Relaxed surfaces of BeB9O16H3 (P1)

Miller indices refer to the conventional cell with roughly a = 10.3 Å, b = 4.2 Å, c = 4.7 Å, alpha = 90.0°, beta = 90.6°, gamma = 90.0°. A slab's termination, or an adsorbate's site, needn't be the most stable one. Unless it was free, the lattice is the bulk crystal's, which may come from another functional.

A (100) slab (9 B, 1 Be, 3 H and 16 O atoms), relaxed in r2SCAN with the first 10 atoms held:
29
Lattice="4.2106 0 0 0.0109 4.6697 0 0 0 22.4974" pbc="T T F"
O 1.733 1.252 9.437
H 1.879 3.012 9.95
B 4.173 3.536 10.417
O 1.465 3.736 10.48
B 2.058 0.45 10.554
O 3.528 0.225 10.815
O 3.786 2.564 11.351
B 4.193 1.277 11.748
O 1.434 0.998 11.759
H 2.096 3.18 12.612
O 3.46 3.474 6.776
B 2.187 3.204 7.124
O 1.613 1.997 7.194
O 1.4 4.309 7.612
B 4.123 4.074 7.881
O 3.531 0.784 7.982
B 2.051 0.979 8.066
H 3.964 1.517 8.481
O 3.847 3.277 9.053
O 3.652 0.995 13.113
Be 2.108 0.575 13.185
O 1.907 3.658 13.432
O 1.426 1.491 14.327
B 4.194 1.287 14.454
B 2.034 2.786 14.649
O 3.512 2.596 14.95
O 3.778 0.267 15.35
B 0.097 3.708 15.397
O 1.377 3.421 15.714

A (101) slab (27 B, 3 Be, 9 H and 48 O atoms), relaxed in r2SCAN with the first 29 atoms held:
87
Lattice="4.2106 0 0 -0.0109 11.4389 0 0 0 25.7483" pbc="T T F"
H 2.085 0.284 10.949
O 3.57 5.402 11.075
B 2.083 5.438 11.298
O 3.523 9.448 11.369
B 2.06 9.753 11.408
O 1.853 11.179 11.729
O 3.528 2.635 11.753
B 2.058 2.965 11.847
O 1.695 6.674 11.796
H 4.006 5.267 11.951
O 1.733 4.316 12.107
O 1.435 8.923 12.46
B 4.15 9.103 12.703
B 2.051 7.55 12.791
O 1.434 2.102 12.85
O 3.543 7.738 13.012
Be 2.121 0.635 13.055
B 4.193 2.228 13.099
O 3.666 0.873 13.379
O 3.847 9.975 13.717
O 3.849 5.52 13.765
H 1.879 4.589 13.92
O 3.786 3.129 14.101
B 4.18 6.865 14.054
O 1.438 7.193 14.122
B -0.003 11.225 14.217
O 1.446 11.433 14.37
B 4.173 4.385 14.592
O 1.465 4.411 14.799
H 3.696 2.475 6.269
O 3.324 3.365 6.267
H 2.322 9.63 6.763
B 2.295 3.458 7.14
O 3.487 7.568 7.227
O 1.749 9.177 7.4
O 1.794 4.662 7.513
B 2.228 7.862 7.549
O 3.409 0.707 7.564
O 1.629 2.324 7.62
B 2.142 1.099 7.852
O 1.412 6.923 8.154
O 1.34 0.136 8.474
B 2.07 5.53 8.541
B 4.114 7.136 8.472
B 4.091 0.288 8.802
O 3.535 5.764 8.767
Be 2.043 10.169 8.831
O 3.595 10.317 9.094
O 3.789 3.542 9.535
O 3.877 7.973 9.542
H 1.852 2.913 9.766
B 4.152 4.877 9.822
O 1.424 5.204 9.845
O 3.785 1.132 9.891
B 4.169 9.259 10.009
O 1.414 9.504 10.11
B 4.136 2.419 10.37
O 1.452 2.474 10.537
H 2.261 2.261 15.271
O 3.618 7.314 15.338
B 2.109 7.404 15.583
O 3.53 11.367 15.599
B 2.085 0.293 15.674
O 1.941 1.706 16.003
O 3.549 4.614 15.98
O 1.783 8.68 15.975
B 2.086 4.933 16.113
H 4.058 6.853 16.084
O 1.715 6.291 16.339
O 1.428 10.895 16.706
B 4.159 11.075 16.96
O 1.479 4.07 17.092
B 2.022 9.506 17.077
B 0.067 4.22 17.405
O 3.519 9.729 17.362
Be 2.169 2.634 17.495
O 3.707 2.907 17.713
O 3.828 0.568 17.902
B 0.095 8.756 18.045
B 0.231 1.767 18.167
O 3.921 5.214 18.297
O 3.757 7.557 18.287
O 1.377 9.102 18.282
O 1.444 1.929 18.625
B 0.191 6.386 18.757
O 1.183 6.444 19.67
H 1.51 7.336 19.82
